Relaxed structures from a DFT study of SiI2N(CH3)2 adsorbed on Si-terminated TaSi2(10-12)

They can include metastable forms and reference structures, such as a clean host or a free molecule. Learned potentials proposed many of the starting structures, and made any amorphous part.

A slab (C2H6I2NSi61Ta27), relaxed in rev-vdW-DF2 with the first 45 atoms held:
99
Lattice="14.3049 0 0 -4.6427 10.6756 0 0 0 25" pbc="T T F"
Si 10.787 1.638 6
Si 6.519 2.264 6.038
Si -0.298 5.197 6
Si 9.74 5.822 6.038
Si 2.923 8.755 6
Si -1.344 9.381 6.038
Si 13.721 0.529 6.488
Si 2.636 4.087 6.488
Si 5.857 7.646 6.488
Ta 8.317 0.564 6.88
Si 4.068 1.101 6.86
Ta 11.538 4.123 6.88
Si 7.289 4.66 6.86
Ta 0.454 7.681 6.88
Si 10.509 8.218 6.86
Ta 0.257 3.004 7.31
Ta 3.478 6.563 7.31
Ta 6.698 10.121 7.31
Ta 1.67 0.107 7.74
Ta 4.891 3.665 7.74
Ta 8.112 7.224 7.74
Si 9.069 3.049 7.759
Si -2.015 6.607 7.759
Si 1.205 10.166 7.759
Si 12.182 1.921 8.132
Si 1.098 5.48 8.132
Si 4.319 9.038 8.132
Si 6.761 2.045 8.581
Si 2.493 2.671 8.62
Si 9.981 5.604 8.581
Si 5.714 6.229 8.62
Si -1.103 9.162 8.581
Si 8.935 9.788 8.62
Si 9.695 0.936 9.069
Si -1.389 4.494 9.069
Si 1.831 8.053 9.069
Si 0.042 1.508 9.442
Si 3.263 5.067 9.442
Si 6.483 8.625 9.442
Ta 4.291 0.971 9.461
Ta 7.512 4.53 9.461
Ta 10.733 8.088 9.461
Ta 10.536 3.411 9.891
Ta -0.548 6.97 9.891
Ta 2.672 10.528 9.891
Ta 11.946 0.517 10.307
Si 5.054 3.451 10.331
Ta 0.859 4.078 10.3
Si 8.267 7.006 10.313
Ta 4.084 7.634 10.302
Si -2.823 10.558 10.305
Si 8.178 2.312 10.732
Si 11.396 5.885 10.693
Si 0.314 9.442 10.689
Si 2.679 2.463 11.232
Si 12.779 3.081 11.171
Si 5.92 6 11.225
Si 1.687 6.64 11.159
Si 4.906 10.213 11.187
Si 9.147 9.581 11.268
Si 5.681 1.352 11.707
Si 8.89 4.92 11.684
Si -2.223 8.476 11.713
Ta 0.294 1.41 12.029
Ta 3.499 4.977 12.009
Ta 6.724 8.528 12.022
Si 10.415 1.911 12.223
Si -0.686 5.479 12.198
Si 2.557 9.017 12.197
Ta 3.318 0.236 12.369
Ta 9.767 7.352 12.395
Ta 6.556 3.804 12.465
Ta 11.146 4.482 12.845
Ta 0.037 8.017 12.826
Ta 7.921 0.905 12.926
Si 1.136 3.819 12.937
Si 12.223 0.261 12.951
Si 4.362 7.328 12.955
Si 7.377 6.27 13.19
Si 4.158 2.715 13.291
Si -3.695 9.783 13.25
Si 0.956 10.356 13.521
Si 12.765 2.642 13.574
Si 8.922 3.363 13.582
Si 1.66 6.203 13.554
Si -2.219 6.872 13.622
Si 4.895 9.687 13.567
Si 6.168 3.505 14.978
N 4.352 2.937 15.302
H 3.7 4.968 15.259
H 2.434 3.764 15.661
H 4.635 0.871 15.75
C 3.49 4.039 15.807
I 7.618 1.437 15.916
H 3.001 1.506 16.076
C 4.077 1.736 16.127
H 3.689 4.203 16.876
I 6.615 5.139 16.863
H 4.364 1.93 17.172

A slab (C2H6I2NSi61Ta27), relaxed in rev-vdW-DF2 with the first 45 atoms held:
99
Lattice="14.3049 0 0 -4.6427 10.6756 0 0 0 25" pbc="T T F"
Si 10.787 1.638 6
Si 6.519 2.264 6.038
Si -0.298 5.197 6
Si 9.74 5.822 6.038
Si 2.923 8.755 6
Si -1.344 9.381 6.038
Si 13.721 0.529 6.488
Si 2.636 4.087 6.488
Si 5.857 7.646 6.488
Ta 8.317 0.564 6.88
Si 4.068 1.101 6.86
Ta 11.538 4.123 6.88
Si 7.289 4.66 6.86
Ta 0.454 7.681 6.88
Si 10.509 8.218 6.86
Ta 0.257 3.004 7.31
Ta 3.478 6.563 7.31
Ta 6.698 10.121 7.31
Ta 1.67 0.107 7.74
Ta 4.891 3.665 7.74
Ta 8.112 7.224 7.74
Si 9.069 3.049 7.759
Si -2.015 6.607 7.759
Si 1.205 10.166 7.759
Si 12.182 1.921 8.132
Si 1.098 5.48 8.132
Si 4.319 9.038 8.132
Si 6.761 2.045 8.581
Si 2.493 2.671 8.62
Si 9.981 5.604 8.581
Si 5.714 6.229 8.62
Si -1.103 9.162 8.581
Si 8.935 9.788 8.62
Si 9.695 0.936 9.069
Si -1.389 4.494 9.069
Si 1.831 8.053 9.069
Si 0.042 1.508 9.442
Si 3.263 5.067 9.442
Si 6.483 8.625 9.442
Ta 4.291 0.971 9.461
Ta 7.512 4.53 9.461
Ta 10.733 8.088 9.461
Ta 10.536 3.411 9.891
Ta -0.548 6.97 9.891
Ta 2.672 10.528 9.891
Ta 11.953 0.505 10.305
Si 5.041 3.436 10.314
Ta 0.865 4.069 10.299
Si 8.293 7.002 10.334
Ta 4.077 7.635 10.294
Si -2.819 10.553 10.31
Si 8.185 2.329 10.704
Si 11.389 5.902 10.709
Si 0.305 9.443 10.694
Si 12.782 3.064 11.146
Si 5.895 5.992 11.18
Si 1.694 6.636 11.165
Si 4.91 10.195 11.175
Si 2.704 2.459 11.265
Si 9.142 9.556 11.259
Si 5.641 1.357 11.709
Si -2.224 8.474 11.722
Si 8.87 4.938 11.762
Ta 0.292 1.399 12.02
Ta 3.503 4.961 12.022
Ta 6.706 8.517 12.009
Si 10.384 1.914 12.219
Si -0.669 5.468 12.188
Si 2.527 9.025 12.198
Ta 3.319 0.229 12.389
Ta 6.538 3.789 12.399
Ta 9.748 7.358 12.486
Ta 7.894 0.877 12.807
Ta 11.171 4.458 12.841
Ta 0.048 8.024 12.836
Si 1.127 3.824 12.937
Si 4.354 7.344 12.933
Si 12.177 0.23 12.961
Si 4.167 2.66 13.248
Si 7.202 6.242 13.2
Si -3.705 9.825 13.228
Si 12.776 2.589 13.526
Si 1.687 6.208 13.566
Si -2.151 6.848 13.606
Si 4.827 9.69 13.573
Si 0.999 10.429 13.618
Si 8.805 3.216 13.654
Si 10.488 4.709 15.279
H 10.617 1.894 15.562
N 9.125 3.424 15.619
I 9.218 6.995 15.572
H 8.971 1.34 15.991
H 7.403 4.615 15.98
C 9.707 2.148 16.126
H 7.234 2.886 16.395
C 7.917 3.75 16.414
H 9.963 2.259 17.19
I 11.882 4.692 17.377
H 8.207 3.968 17.454

A slab (C2H6I2NSi61Ta27), relaxed in rev-vdW-DF2 with the first 45 atoms held:
99
Lattice="14.3049 0 0 -4.6427 10.6756 0 0 0 25" pbc="T T F"
Si 10.787 1.638 6
Si 6.519 2.264 6.038
Si -0.298 5.197 6
Si 9.74 5.822 6.038
Si 2.923 8.755 6
Si -1.344 9.381 6.038
Si 13.721 0.529 6.488
Si 2.636 4.087 6.488
Si 5.857 7.646 6.488
Ta 8.317 0.564 6.88
Si 4.068 1.101 6.86
Ta 11.538 4.123 6.88
Si 7.289 4.66 6.86
Ta 0.454 7.681 6.88
Si 10.509 8.218 6.86
Ta 0.257 3.004 7.31
Ta 3.478 6.563 7.31
Ta 6.698 10.121 7.31
Ta 1.67 0.107 7.74
Ta 4.891 3.665 7.74
Ta 8.112 7.224 7.74
Si 9.069 3.049 7.759
Si -2.015 6.607 7.759
Si 1.205 10.166 7.759
Si 12.182 1.921 8.132
Si 1.098 5.48 8.132
Si 4.319 9.038 8.132
Si 6.761 2.045 8.581
Si 2.493 2.671 8.62
Si 9.981 5.604 8.581
Si 5.714 6.229 8.62
Si -1.103 9.162 8.581
Si 8.935 9.788 8.62
Si 9.695 0.936 9.069
Si -1.389 4.494 9.069
Si 1.831 8.053 9.069
Si 0.042 1.508 9.442
Si 3.263 5.067 9.442
Si 6.483 8.625 9.442
Ta 4.291 0.971 9.461
Ta 7.512 4.53 9.461
Ta 10.733 8.088 9.461
Ta 10.536 3.411 9.891
Ta -0.548 6.97 9.891
Ta 2.672 10.528 9.891
Ta 11.953 0.507 10.297
Si 5.083 3.456 10.344
Ta 0.854 4.081 10.291
Si 8.265 6.997 10.316
Ta 4.092 7.631 10.31
Si -2.826 10.548 10.311
Si 8.177 2.332 10.727
Si 11.4 5.882 10.682
Si 0.313 9.444 10.7
Si 2.661 2.428 11.15
Si 12.779 3.072 11.152
Si 1.686 6.644 11.174
Si 4.922 10.202 11.168
Si 5.925 5.992 11.274
Si 9.148 9.574 11.268
Si 5.649 1.377 11.739
Si 8.866 4.926 11.699
Si -2.218 8.475 11.725
Ta 0.283 1.407 12.022
Ta 3.476 4.959 12.012
Ta 6.732 8.518 12.022
Si 10.408 1.917 12.215
Si -0.68 5.483 12.205
Si 2.539 9.015 12.193
Ta 3.312 0.238 12.389
Ta 9.769 7.346 12.395
Ta 6.561 3.794 12.523
Ta 11.146 4.491 12.811
Ta 0.049 8.019 12.844
Si 12.211 0.292 12.936
Ta 7.919 0.893 12.874
Si 1.118 3.816 12.926
Si 4.345 7.317 12.964
Si 3.965 2.683 13.162
Si 7.406 6.257 13.247
Si -3.708 9.78 13.254
Si 4.854 9.657 13.541
Si 12.847 2.728 13.553
Si 1.644 6.174 13.581
Si -2.214 6.858 13.621
Si 0.967 10.366 13.562
Si 8.967 3.297 13.704
Si 7.629 1.608 15.308
H 10.359 1.229 15.445
I 5.681 3.358 15.515
N 9 2.86 15.676
H 11.105 2.786 15.918
C 10.235 2.128 16.067
H 8.075 4.709 16.192
C 8.861 4.041 16.561
H 9.814 4.592 16.56
H 10.163 1.831 17.124
I 7.399 0.271 17.433
H 8.624 3.715 17.586

A slab (C2H6I2NSi61Ta27), relaxed in rev-vdW-DF2 with the first 45 atoms held:
99
Lattice="14.3049 0 0 -4.6427 10.6756 0 0 0 25" pbc="T T F"
Si 10.787 1.638 6
Si 6.519 2.264 6.038
Si -0.298 5.197 6
Si 9.74 5.822 6.038
Si 2.923 8.755 6
Si -1.344 9.381 6.038
Si 13.721 0.529 6.488
Si 2.636 4.087 6.488
Si 5.857 7.646 6.488
Ta 8.317 0.564 6.88
Si 4.068 1.101 6.86
Ta 11.538 4.123 6.88
Si 7.289 4.66 6.86
Ta 0.454 7.681 6.88
Si 10.509 8.218 6.86
Ta 0.257 3.004 7.31
Ta 3.478 6.563 7.31
Ta 6.698 10.121 7.31
Ta 1.67 0.107 7.74
Ta 4.891 3.665 7.74
Ta 8.112 7.224 7.74
Si 9.069 3.049 7.759
Si -2.015 6.607 7.759
Si 1.205 10.166 7.759
Si 12.182 1.921 8.132
Si 1.098 5.48 8.132
Si 4.319 9.038 8.132
Si 6.761 2.045 8.581
Si 2.493 2.671 8.62
Si 9.981 5.604 8.581
Si 5.714 6.229 8.62
Si -1.103 9.162 8.581
Si 8.935 9.788 8.62
Si 9.695 0.936 9.069
Si -1.389 4.494 9.069
Si 1.831 8.053 9.069
Si 0.042 1.508 9.442
Si 3.263 5.067 9.442
Si 6.483 8.625 9.442
Ta 4.291 0.971 9.461
Ta 7.512 4.53 9.461
Ta 10.733 8.088 9.461
Ta 10.536 3.411 9.891
Ta -0.548 6.97 9.891
Ta 2.672 10.528 9.891
Ta 11.95 0.527 10.305
Si 5.043 3.441 10.315
Ta 0.865 4.072 10.303
Si 8.264 7.001 10.309
Ta 4.085 7.631 10.299
Si -2.816 10.569 10.313
Si 8.177 2.326 10.698
Si 11.403 5.891 10.698
Si 0.314 9.443 10.696
Si 12.796 3.115 11.146
Si 1.694 6.639 11.166
Si 9.148 9.575 11.243
Si 4.914 10.197 11.172
Si 2.702 2.462 11.267
Si 5.92 6.013 11.253
Si 5.65 1.362 11.719
Si 8.882 4.927 11.717
Si -2.208 8.494 11.686
Ta 0.278 1.409 12.026
Ta 3.504 4.967 12.032
Ta 6.724 8.513 12.024
Si 10.401 1.903 12.211
Si -0.681 5.494 12.218
Si 2.54 9.044 12.207
Ta 3.326 0.236 12.387
Ta 6.551 3.791 12.387
Ta 9.766 7.36 12.375
Ta 7.919 0.911 12.844
Ta 0.048 8.043 12.837
Si 12.225 0.191 12.905
Si 1.11 3.835 12.941
Ta 11.168 4.481 12.886
Si 4.35 7.364 12.942
Si 4.151 2.665 13.248
Si 7.368 6.217 13.239
Si -3.7 9.78 13.236
Si 12.695 2.477 13.576
Si 8.856 3.308 13.589
Si 1.699 6.233 13.569
Si -2.238 6.917 13.605
Si 4.862 9.721 13.57
Si 1.003 10.432 13.622
Si 11.883 4.272 15.383
H 10.609 1.649 15.479
N 12.595 2.448 15.516
H 11.91 0.456 15.783
H 0.367 2.807 15.826
H -0.154 1.104 15.996
C 11.566 1.481 15.993
C -0.427 2.152 16.202
I -0.542 5.575 16.494
H 11.418 1.612 17.075
I 10.14 4.457 17.21
H -0.541 2.299 17.286

A slab (C2H6I2NSi61Ta27), relaxed in rev-vdW-DF2 with the first 45 atoms held:
99
Lattice="14.3049 0 0 -4.6427 10.6756 0 0 0 25" pbc="T T F"
Si 10.787 1.638 6
Si 6.519 2.264 6.038
Si -0.298 5.197 6
Si 9.74 5.822 6.038
Si 2.923 8.755 6
Si -1.344 9.381 6.038
Si 13.721 0.529 6.488
Si 2.636 4.087 6.488
Si 5.857 7.646 6.488
Ta 8.317 0.564 6.88
Si 4.068 1.101 6.86
Ta 11.538 4.123 6.88
Si 7.289 4.66 6.86
Ta 0.454 7.681 6.88
Si 10.509 8.218 6.86
Ta 0.257 3.004 7.31
Ta 3.478 6.563 7.31
Ta 6.698 10.121 7.31
Ta 1.67 0.107 7.74
Ta 4.891 3.665 7.74
Ta 8.112 7.224 7.74
Si 9.069 3.049 7.759
Si -2.015 6.607 7.759
Si 1.205 10.166 7.759
Si 12.182 1.921 8.132
Si 1.098 5.48 8.132
Si 4.319 9.038 8.132
Si 6.761 2.045 8.581
Si 2.493 2.671 8.62
Si 9.981 5.604 8.581
Si 5.714 6.229 8.62
Si -1.103 9.162 8.581
Si 8.935 9.788 8.62
Si 9.695 0.936 9.069
Si -1.389 4.494 9.069
Si 1.831 8.053 9.069
Si 0.042 1.508 9.442
Si 3.263 5.067 9.442
Si 6.483 8.625 9.442
Ta 4.291 0.971 9.461
Ta 7.512 4.53 9.461
Ta 10.733 8.088 9.461
Ta 10.536 3.411 9.891
Ta -0.548 6.97 9.891
Ta 2.672 10.528 9.891
Ta 11.952 0.507 10.293
Si 5.049 3.44 10.327
Ta 0.86 4.077 10.299
Si 8.266 6.996 10.319
Ta 4.087 7.635 10.297
Si -2.817 10.559 10.316
Si 8.182 2.321 10.695
Si 11.409 5.878 10.691
Si 0.317 9.444 10.698
Si 2.685 2.448 11.23
Si 12.78 3.085 11.176
Si 1.686 6.646 11.171
Si 4.91 10.196 11.176
Si 5.891 5.994 11.262
Si 9.147 9.572 11.264
Si 5.646 1.356 11.719
Si 8.888 4.898 11.703
Si -2.212 8.477 11.719
Ta 0.283 1.407 12.026
Ta 3.481 4.97 12.019
Ta 6.718 8.534 12.011
Si 10.426 1.901 12.213
Si -0.671 5.481 12.219
Si 2.539 9.032 12.201
Ta 3.327 0.232 12.398
Ta 6.566 3.764 12.447
Ta 9.777 7.34 12.395
Ta 7.912 0.908 12.825
Ta 11.149 4.479 12.831
Ta 0.054 8.036 12.846
Si 12.21 0.268 12.933
Si 1.119 3.827 12.94
Si 4.327 7.368 12.953
Si 4.103 2.696 13.229
Si 7.413 6.291 13.172
Si -3.703 9.788 13.251
Si 12.772 2.652 13.585
Si 1.686 6.211 13.579
Si -2.2 6.861 13.62
Si 4.858 9.715 13.585
Si 1.023 10.412 13.618
Si 8.892 3.297 13.674
Si 6.541 3.872 15.037
N 8.372 3.609 15.581
H 8.934 5.665 15.648
H 8.163 1.506 15.884
H 10.162 4.515 16.245
C 9.083 4.742 16.223
I 5.865 6.094 16.176
H 9.756 2.194 16.328
C 8.667 2.368 16.345
I 5.194 2.339 16.598
H 8.71 4.886 17.248
H 8.321 2.472 17.384
